Relaxed surfaces of BPt2 (P63/mmc)

Miller indices refer to the conventional cell with roughly a = 2.9 Å, c = 10.4 Å. A slab's termination, or an adsorbate's site, needn't be the most stable one. Unless it was free, the lattice is the bulk crystal's, which may come from another functional.

A (10-10) slab (10 B and 20 Pt atoms), relaxed in r2SCAN:
30
Lattice="2.9281 0 0 0 10.3325 0 0 0 25.2087" pbc="T T F"
B 0 7.749 6.969
Pt 1.464 6.347 7.3
Pt 1.464 9.152 7.3
B 1.464 2.583 7.391
Pt 0 1.216 7.843
Pt 0 3.95 7.843
B 0 2.583 9.638
Pt 0 6.312 9.693
Pt 0 9.187 9.693
B 1.464 7.749 10.373
Pt 1.464 1.236 10.546
Pt 1.464 3.93 10.546
Pt 1.464 6.355 12.104
Pt 1.464 9.144 12.104
B 1.464 2.583 12.237
B 0 7.749 12.972
Pt 0 1.188 13.105
Pt 0 3.978 13.105
Pt 0 6.402 14.663
Pt 0 9.096 14.663
B 0 2.583 14.836
Pt 1.464 1.145 15.516
Pt 1.464 4.021 15.516
B 1.464 7.749 15.57
Pt 1.464 6.383 17.366
Pt 1.464 9.116 17.366
B 0 7.749 17.818
Pt 0 1.181 17.909
Pt 0 3.986 17.909
B 1.464 2.583 18.24

A (10-11) slab (20 B and 40 Pt atoms), relaxed in r2SCAN with the first 20 atoms held:
60
Lattice="5.8563 0 0 1.4641 10.6391 0 0 0 26.1233" pbc="T T F"
Pt 2.928 8.063 11.134
Pt 5.856 8.063 11.134
B 1.464 6.519 11.625
B 4.392 6.519 11.625
B 1.464 1.098 12.036
B 4.392 1.098 12.036
Pt 1.464 10.193 12.527
Pt 4.392 10.193 12.527
Pt 1.464 4.773 12.937
Pt 4.392 4.773 12.937
Pt 2.928 2.24 13.186
Pt 5.856 2.24 13.186
Pt 1.464 7.459 13.596
Pt 4.392 7.459 13.596
B 2.928 5.914 14.088
B 5.856 5.914 14.088
B 2.928 0.494 14.498
B 5.856 0.494 14.498
Pt 2.928 9.589 14.99
Pt 5.856 9.589 14.99
B 1.458 2.178 7.374
B 4.395 2.179 7.379
Pt 2.928 0.747 7.694
Pt 5.854 0.745 7.706
Pt 2.924 3.481 8.034
Pt 5.857 3.486 8.034
B 5.863 7.421 8.015
Pt 1.462 5.967 8.259
Pt 4.41 5.967 8.263
Pt 1.462 8.75 8.607
Pt 4.407 8.753 8.605
B 2.935 7.289 9.019
B 2.926 1.729 9.579
B 5.857 1.722 9.592
Pt 1.466 0.139 10.103
Pt 4.39 0.126 10.094
Pt 2.931 5.317 10.555
Pt 5.858 5.298 10.563
Pt 1.468 2.816 10.702
Pt 4.386 2.814 10.685
Pt 2.924 4.197 15.421
Pt 5.862 4.198 15.438
Pt 1.461 1.696 15.568
Pt 4.39 1.714 15.56
Pt 2.926 6.873 16.02
Pt 5.859 6.886 16.029
B 1.467 5.284 16.544
B 4.391 5.291 16.531
B 2.922 10.362 17.104
Pt 1.449 8.899 17.518
Pt 4.394 8.901 17.516
Pt 2.93 1.046 17.865
Pt 5.838 1.045 17.861
Pt 1.468 3.531 18.09
Pt 4.392 3.526 18.089
B 5.85 10.231 18.109
Pt 1.464 6.266 18.429
Pt 4.395 6.268 18.418
B 2.934 4.835 18.749
B 5.853 4.834 18.745

A (20-21) slab (18 B and 36 Pt atoms), relaxed in r2SCAN with the first 20 atoms held:
54
Lattice="2.9281 0 0 1.4641 20.8199 0 0 0 25.7561" pbc="T T F"
B 2.928 12.408 10.885
B 1.464 7.177 11.095
Pt 2.928 16.163 11.346
Pt 1.464 10.932 11.556
Pt 2.928 18.908 11.683
Pt 1.464 13.677 11.893
B 1.464 1.843 12.144
B 1.464 17.432 12.354
Pt 1.464 5.599 12.605
Pt 2.928 0.368 12.815
Pt 1.464 8.343 12.942
Pt 2.928 3.113 13.151
B 1.464 12.099 13.402
B 2.928 6.868 13.612
Pt 1.464 15.854 13.863
Pt 2.928 10.623 14.073
Pt 1.464 18.599 14.2
Pt 2.928 13.368 14.41
B 2.928 1.534 14.661
B 2.928 17.124 14.871
B 1.464 2.244 7.368
B 2.928 7.519 7.72
Pt 2.928 3.624 7.841
Pt 1.464 6.078 7.812
Pt 2.928 0.886 7.898
Pt 1.464 8.887 8.174
B 1.464 12.669 8.625
B 2.928 17.866 8.776
Pt 2.928 11.253 8.923
Pt 1.464 16.436 8.984
Pt 1.464 19.257 9.112
Pt 2.928 13.974 9.257
B 2.928 2.162 9.619
Pt 2.928 5.833 10.198
Pt 1.464 0.631 10.366
Pt 2.928 8.665 10.547
Pt 1.464 3.37 10.592
Pt 1.464 0.046 15.209
Pt 2.928 5.342 15.164
Pt 2.928 8.08 15.39
Pt 1.464 2.878 15.558
B 1.464 6.549 16.137
Pt 2.928 15.557 16.499
Pt 1.464 10.274 16.644
Pt 1.464 13.095 16.772
Pt 2.928 18.279 16.833
B 2.928 11.666 16.98
B 1.464 16.862 17.131
Pt 1.464 20.644 17.582
Pt 2.928 2.634 17.945
Pt 1.464 5.088 17.915
Pt 1.464 7.825 17.858
B 1.464 1.192 18.036
B 2.928 6.467 18.388
